Relaxed surfaces of Zr3O (R32)

Miller indices refer to the conventional cell with roughly a = 5.7 Å, c = 31.2 Å. A slab's termination, or an adsorbate's site, needn't be the most stable one. Unless it was free, the lattice is the bulk crystal's, which may come from another functional.

A (11-26) slab (20 O and 60 Zr atoms), relaxed in r2SCAN with the first 26 atoms held:
80
Lattice="9.792 0 0 3.264 11.8274 0 0 0 27.4188" pbc="T T F"
Zr 1.599 3.261 11.45
Zr 4.929 3.261 11.45
Zr 3.219 9.171 11.456
Zr 6.573 9.171 11.456
O 1.632 1.233 12.47
O 6.528 7.139 12.466
Zr 3.269 5.087 13.546
Zr 6.487 5.117 13.49
Zr 9.828 5.121 13.483
Zr 4.86 11.02 13.474
Zr 8.201 11.016 13.482
Zr 11.419 10.986 13.538
O 4.896 3.505 13.707
O 3.264 9.427 13.711
Zr 3.264 1.937 13.882
Zr 6.495 1.91 13.933
Zr 9.825 1.91 13.933
Zr 8.115 7.82 13.939
Zr 11.469 7.82 13.939
Zr 4.896 7.857 13.871
O 1.632 5.788 14.949
O 9.792 11.71 14.953
Zr 1.591 3.766 15.973
Zr 4.932 3.77 15.965
Zr 3.305 9.665 15.965
Zr 9.756 9.669 15.957
O 6.492 9.809 7.77
Zr 6.352 7.889 8.506
O 9.684 0.307 8.568
Zr 1.506 1.908 8.64
Zr 4.859 1.92 8.642
O 4.881 6.201 8.587
Zr 8.112 1.872 8.677
Zr 3.23 7.742 8.682
Zr 9.73 7.798 8.714
Zr 4.848 10.586 8.805
Zr 6.421 4.615 9.041
Zr 9.835 4.564 8.993
Zr 8.057 10.487 8.961
Zr 11.496 10.513 9.028
Zr 3.306 4.59 9.062
O 6.52 2.6 9.998
O 11.431 8.503 9.997
Zr 3.22 0.524 10.967
Zr 6.451 0.548 10.987
Zr 9.798 0.532 11.004
Zr 8.17 6.433 11.02
Zr 4.925 6.465 11.001
Zr 11.373 6.463 11.01
O 9.792 4.844 11.234
O 8.151 10.782 11.209
Zr 8.157 3.289 11.395
Zr 9.804 9.229 11.406
Zr 8.159 3.723 16.034
Zr 6.524 9.623 16.008
O 9.801 2.165 16.185
O 8.163 8.075 16.216
Zr 1.598 0.569 16.413
Zr 4.948 0.576 16.423
Zr 8.169 0.581 16.4
Zr 3.239 6.45 16.436
Zr 6.586 6.468 16.428
Zr 9.815 6.505 16.425
O 6.532 4.42 17.423
O 4.911 10.345 17.412
Zr 3.306 2.449 18.36
Zr 6.434 2.415 18.397
Zr 9.801 2.44 18.428
Zr 4.809 8.341 18.401
Zr 8.249 8.364 18.47
Zr 11.463 8.252 18.554
Zr 6.553 11.093 18.692
O 4.925 0.798 18.823
Zr 1.703 5.109 18.76
Zr 8.197 5.08 18.78
Zr 4.948 5.165 18.761
O 3.339 6.704 18.848
Zr 3.307 11.078 18.778
Zr 9.738 10.987 18.893
O 9.878 9.076 19.618

A (11-26) slab (20 O and 60 Zr atoms), relaxed in r2SCAN with the first 32 atoms held:
80
Lattice="9.792 0 0 3.264 11.8274 0 0 0 26.4045" pbc="T T F"
Zr 6.492 0.544 10.992
Zr 9.834 0.54 10.999
Zr 4.932 6.472 11
Zr 11.383 6.468 11.008
Zr 3.259 0.51 11.055
Zr 8.165 6.438 11.063
O 9.792 4.857 11.224
O 8.16 10.778 11.228
Zr 1.599 3.261 11.45
Zr 4.929 3.261 11.45
Zr 8.16 3.288 11.4
Zr 9.792 9.209 11.388
Zr 3.219 9.171 11.456
Zr 6.573 9.171 11.456
O 1.632 1.233 12.47
O 6.528 7.139 12.466
Zr 3.269 5.087 13.546
Zr 6.487 5.117 13.49
Zr 9.828 5.121 13.483
Zr 4.86 11.02 13.474
Zr 8.201 11.016 13.482
Zr 11.419 10.986 13.538
O 4.896 3.505 13.707
O 3.264 9.427 13.711
Zr 3.264 1.937 13.882
Zr 6.495 1.91 13.933
Zr 9.825 1.91 13.933
Zr 8.115 7.82 13.939
Zr 11.469 7.82 13.939
Zr 4.896 7.857 13.871
O 1.632 5.788 14.949
O 9.792 11.71 14.953
O 1.683 3.872 7.785
O 6.526 9.82 7.761
Zr 6.407 7.903 8.52
O 9.732 0.324 8.592
Zr 1.494 1.971 8.551
O 4.918 6.217 8.598
Zr 4.877 1.881 8.694
Zr 8.137 1.879 8.707
Zr 3.29 7.795 8.705
Zr 9.746 7.825 8.703
Zr 4.884 10.596 8.778
Zr 3.262 4.661 8.86
Zr 6.422 4.614 9.04
Zr 9.861 4.582 8.958
Zr 8.08 10.495 8.966
Zr 11.511 10.536 9.045
O 6.524 2.61 10.007
O 11.443 8.513 9.992
Zr 9.763 9.678 15.949
Zr 1.582 3.764 15.964
Zr 4.939 3.763 15.959
Zr 6.532 9.64 16.031
Zr 3.325 9.662 15.963
Zr 8.158 3.733 16.057
O 9.794 2.163 16.198
O 8.178 8.08 16.204
Zr 1.57 0.556 16.424
Zr 4.928 0.56 16.417
Zr 8.138 0.584 16.412
Zr 3.225 6.443 16.431
Zr 6.569 6.484 16.446
Zr 9.789 6.477 16.379
O 6.511 4.421 17.433
O 4.901 10.351 17.43
Zr 3.289 2.448 18.368
Zr 6.409 2.402 18.402
Zr 9.784 2.444 18.441
Zr 4.81 8.324 18.398
Zr 11.5 8.321 18.367
Zr 8.195 8.374 18.428
Zr 9.735 11.02 18.749
Zr 6.504 11.099 18.742
O 4.869 0.8 18.823
Zr 1.627 5.138 18.75
Zr 4.899 5.149 18.755
Zr 8.151 5.091 18.82
O 3.291 6.693 18.838
Zr 3.248 11.011 18.814

A (0001) slab (4 O and 12 Zr atoms), relaxed in r2SCAN with the first 8 atoms held:
16
Lattice="5.6534 0 0 -2.8267 4.896 0 0 0 24.0954" pbc="T T F"
Zr 1.929 0.005 10.106
Zr 4.684 1.668 10.106
Zr 1.867 3.223 10.106
O 0 3.264 11.392
Zr 0.891 1.632 12.694
Zr -1.859 3.309 12.694
Zr 0.968 4.851 12.694
O 0 0 13.997
Zr 3.769 0.025 7.595
Zr 0.964 1.62 7.595
Zr 3.747 3.251 7.595
O 2.827 1.632 8.858
Zr 1.88 0.082 15.25
Zr 4.643 1.587 15.25
Zr 1.958 3.227 15.25
O 2.827 1.632 16.247

A (10-10) slab (28 O and 84 Zr atoms), relaxed in r2SCAN:
112
Lattice="5.6534 0 0 0 31.1663 0 0 0 24.8816" pbc="T T F"
O 2.733 9.096 7.64
O 2.847 14.298 7.649
Zr 1.054 0.102 7.653
O 2.802 1.295 7.671
Zr 4.519 2.584 7.71
Zr 0.976 5.166 7.67
Zr 4.422 7.853 7.671
Zr 1.015 10.308 7.673
Zr 4.561 13.091 7.673
Zr 1.122 15.572 7.701
Zr 4.615 18.161 7.666
Zr 1.189 20.831 7.686
Zr 4.702 23.246 7.681
Zr 1.17 26.029 7.662
O 2.875 27.258 7.653
Zr 4.645 28.428 7.681
O 5.48 6.481 9.073
Zr 1.694 7.778 9.102
Zr 3.755 10.419 9.11
O 5.617 11.701 9.09
Zr 1.836 12.967 9.093
O 0.091 19.48 9.064
O 0.132 24.632 9.054
Zr 3.899 25.907 9.078
Zr 1.845 2.612 9.184
Zr 3.623 5.189 9.226
Zr 3.787 15.6 9.192
Zr 1.965 18.169 9.221
Zr 3.857 20.765 9.237
Zr 2.005 23.373 9.227
Zr 1.936 28.584 9.156
Zr 3.733 31.132 9.155
O 2.709 3.897 10.843
Zr 0.822 5.191 10.759
Zr 4.634 7.805 10.789
Zr 0.848 10.396 10.798
Zr 4.759 13.037 10.791
O 2.903 16.898 10.838
Zr 4.783 18.173 10.755
Zr 1.056 20.774 10.765
O 2.931 22.069 10.835
Zr 4.809 23.375 10.782
Zr 0.963 25.998 10.772
O 2.809 29.873 10.829
Zr 0.953 0.023 10.85
Zr 4.57 2.595 10.878
Zr 1.058 15.598 10.889
Zr 4.666 28.565 10.863
Zr 1.754 2.623 12.436
Zr 3.598 5.194 12.441
Zr 1.754 7.765 12.445
O 5.584 9.096 12.417
Zr 3.858 15.621 12.437
Zr 3.841 20.778 12.441
Zr 2.021 23.36 12.426
Zr 3.858 25.934 12.444
O 0.029 27.262 12.426
Zr 1.866 28.573 12.41
Zr 3.754 31.149 12.424
O 5.584 1.293 12.464
Zr 3.754 10.406 12.457
Zr 1.866 12.982 12.472
O 0.029 14.293 12.456
Zr 2.021 18.195 12.456
O 2.709 6.492 14.039
Zr 4.57 7.794 14.004
Zr 0.953 10.366 14.031
Zr 4.666 12.99 14.019
O 2.931 19.486 14.047
O 2.903 24.657 14.044
Zr 1.058 25.957 13.993
Zr 4.634 2.584 14.092
Zr 0.822 5.198 14.122
O 2.809 11.682 14.053
Zr 0.963 15.557 14.11
Zr 4.809 18.18 14.099
Zr 1.056 20.781 14.117
Zr 4.783 23.383 14.126
Zr 4.759 28.518 14.091
Zr 0.848 31.159 14.084
Zr 3.857 20.79 15.644
Zr 3.623 5.199 15.656
Zr 1.845 7.777 15.698
Zr 3.733 10.423 15.727
Zr 1.936 12.971 15.726
Zr 2.005 18.183 15.654
Zr 1.965 23.386 15.661
Zr 3.787 25.955 15.689
Zr 1.694 2.611 15.78
O 5.48 3.908 15.808
Zr 3.899 15.648 15.804
O 0.132 16.923 15.828
O 0.091 22.075 15.818
Zr 1.836 28.588 15.788
O 5.617 29.854 15.791
Zr 3.755 31.136 15.772
Zr 1.015 0.081 17.208
O 2.733 1.293 17.242
Zr 4.422 2.536 17.21
Zr 0.976 5.223 17.212
Zr 4.519 7.805 17.172
O 2.802 9.093 17.21
Zr 1.054 10.287 17.229
Zr 4.645 13.127 17.201
O 2.875 14.297 17.229
Zr 1.17 15.526 17.22
Zr 4.702 18.309 17.201
Zr 1.189 20.724 17.195
Zr 4.615 23.394 17.215
Zr 1.122 25.983 17.181
O 2.847 27.257 17.232
Zr 4.561 28.464 17.209

A (11-23) slab (16 O and 48 Zr atoms), relaxed in r2SCAN with the first 24 atoms held:
64
Lattice="9.792 0 0 -1.632 10.7665 0 0 0 25.3929" pbc="T T F"
O 4.896 10.53 11.072
Zr 3.264 9.045 11.604
Zr 0.033 9.03 11.66
Zr 6.495 9.03 11.66
O 3.264 2.271 11.754
Zr 1.596 6.28 11.84
Zr 4.937 6.278 11.849
Zr 8.155 6.261 11.91
O 0 4.785 12.438
Zr 1.632 3.294 12.955
Zr 4.851 3.274 13.03
Zr 8.205 3.274 13.03
O 6.528 7.292 13.12
Zr 3.223 0.54 13.217
Zr 6.564 0.542 13.209
Zr 0.005 0.523 13.278
O 0 9.788 13.799
Zr 8.16 8.303 14.332
Zr 1.599 8.288 14.387
Zr 4.929 8.288 14.387
O 8.16 1.529 14.481
Zr 0.041 5.536 14.576
Zr 3.259 5.519 14.637
Zr 6.492 5.538 14.568
Zr 8.158 4.705 7.62
Zr 4.926 4.654 7.663
Zr 6.575 2.078 7.82
Zr 1.656 4.58 7.821
Zr 0.028 2.039 7.901
Zr 3.314 2.047 7.916
O 6.565 8.826 7.996
O 1.674 0.52 8.185
Zr 8.162 9.838 8.799
Zr 4.956 9.779 8.897
Zr 6.484 7.004 8.982
Zr 1.531 9.792 8.987
O 8.191 3.008 9.057
Zr -0.031 6.955 9.237
Zr 3.288 6.996 9.27
O 4.908 5.499 9.721
Zr -0.077 3.995 10.336
Zr 6.544 4.028 10.255
Zr 8.136 1.233 10.448
Zr 3.341 4.038 10.366
O 1.626 8.053 10.354
Zr 1.698 1.313 10.454
Zr 4.918 1.281 10.53
O 4.893 4.075 15.18
Zr 6.503 2.558 15.595
Zr 3.321 2.552 15.828
O 1.644 6.556 15.824
Zr -0.122 2.529 15.896
Zr 0.044 10.515 15.943
Zr 6.438 10.515 15.857
Zr 3.251 10.535 16.121
O 4.919 9.057 16.683
O 3.208 0.757 16.86
Zr 3.301 7.531 16.946
Zr 0.007 7.505 17.01
Zr 6.526 7.516 16.979
Zr 1.527 4.832 17.222
Zr 8.182 4.823 17.227
Zr 4.928 4.922 17.244
O 0.003 3.594 17.763

A (1 1 -2 12) slab (24 O and 72 Zr atoms), relaxed in r2SCAN with the first 32 atoms held:
96
Lattice="9.792 0 0 3.264 15.3549 0 0 0 25.2716" pbc="T T F"
Zr 6.528 4.94 11.325
Zr 3.264 12.608 11.334
Zr 3.309 4.883 11.377
Zr 9.747 4.883 11.377
Zr 6.495 12.565 11.373
Zr 9.825 12.565 11.373
O 3.264 2.633 11.676
O 4.896 6.477 11.682
O 6.528 10.317 11.683
O 4.896 14.148 11.675
Zr 9.797 0.342 12.034
Zr 3.223 0.388 11.992
Zr 6.564 0.395 11.985
Zr 3.259 8.008 12.022
Zr 6.492 8.061 11.973
Zr 9.834 8.054 11.979
Zr 1.632 2.859 13.237
Zr 8.16 10.526 13.247
Zr 4.851 2.802 13.29
Zr 8.205 2.802 13.29
Zr 4.929 10.484 13.285
Zr 11.391 10.484 13.285
O 8.16 0.552 13.588
O 9.792 4.396 13.594
O 11.424 8.235 13.595
O 9.792 12.067 13.587
Zr 8.155 5.927 13.934
Zr 1.596 5.98 13.885
Zr 4.937 5.973 13.892
Zr 8.165 13.616 13.947
Zr 4.932 13.668 13.898
Zr 11.383 13.662 13.904
Zr 3.171 1.326 7.692
Zr 6.542 1.342 7.691
O 1.692 3.029 7.733
Zr 3.385 8.945 7.65
Zr 9.766 9.041 7.679
O 4.861 10.736 7.739
Zr 9.789 1.352 7.765
Zr 6.541 9.197 7.79
O 3.298 6.851 7.96
O 6.519 14.558 7.988
Zr 3.167 4.679 8.148
Zr 6.357 12.422 8.099
Zr 6.479 4.404 8.293
Zr 9.822 4.417 8.285
Zr 3.243 12.108 8.291
Zr 9.636 12.067 8.307
Zr 1.606 6.966 9.361
Zr 8.2 6.951 9.445
Zr 4.856 14.635 9.445
Zr 8.16 14.655 9.408
Zr 4.893 6.954 9.454
Zr 11.338 14.617 9.479
O 8.182 4.676 9.732
O 11.397 12.369 9.725
O 6.511 0.857 9.831
O 9.791 8.525 9.822
Zr 11.398 10.107 10.04
Zr 4.905 2.416 10.097
Zr 8.129 2.422 10.088
Zr 1.712 2.502 10.062
Zr 8.163 10.072 10.113
Zr 4.916 10.156 10.082
Zr 6.507 0.813 15.144
Zr 9.756 0.685 15.202
Zr 3.273 0.757 15.219
Zr 6.498 8.443 15.18
Zr 9.861 8.389 15.207
Zr 3.264 8.458 15.187
O 4.883 2.344 15.449
O 4.895 10.012 15.438
O 6.524 6.195 15.529
O 6.541 13.846 15.557
Zr 6.45 3.928 15.825
Zr 9.769 3.926 15.83
Zr 6.494 11.594 15.792
Zr 9.804 11.57 15.818
Zr 3.261 3.888 15.877
Zr 3.315 11.577 15.892
Zr 8.317 14.153 16.936
Zr 4.809 6.476 16.975
Zr 8.139 6.46 16.985
Zr 4.89 14.107 16.993
Zr 1.471 6.174 17.133
Zr 11.563 13.807 17.162
O 1.641 4.017 17.309
O 11.406 11.646 17.282
O 9.793 0.135 17.543
Zr 8.146 1.695 17.478
O 9.831 7.832 17.529
Zr 8.172 9.506 17.506
Zr 4.895 1.817 17.582
Zr 1.491 1.924 17.623
Zr 4.947 9.519 17.588
Zr 11.371 9.527 17.593
